Relaxed crystal structures

ScInTe3 (R-3m), no spin, relaxed in r2SCAN:
{"group": "R-3m", "cell": {"a": 4.318, "c": 65.088}, "sites": [["Sc", "6c", 0, 0, 0.0494], ["In", "6c", 0, 0, 0.4506], ["Te", "6c", 0, 0, 0.6941], ["Te", "6c", 0, 0, 0.4088], ["Te", "6c", 0, 0, 0.8049]]}
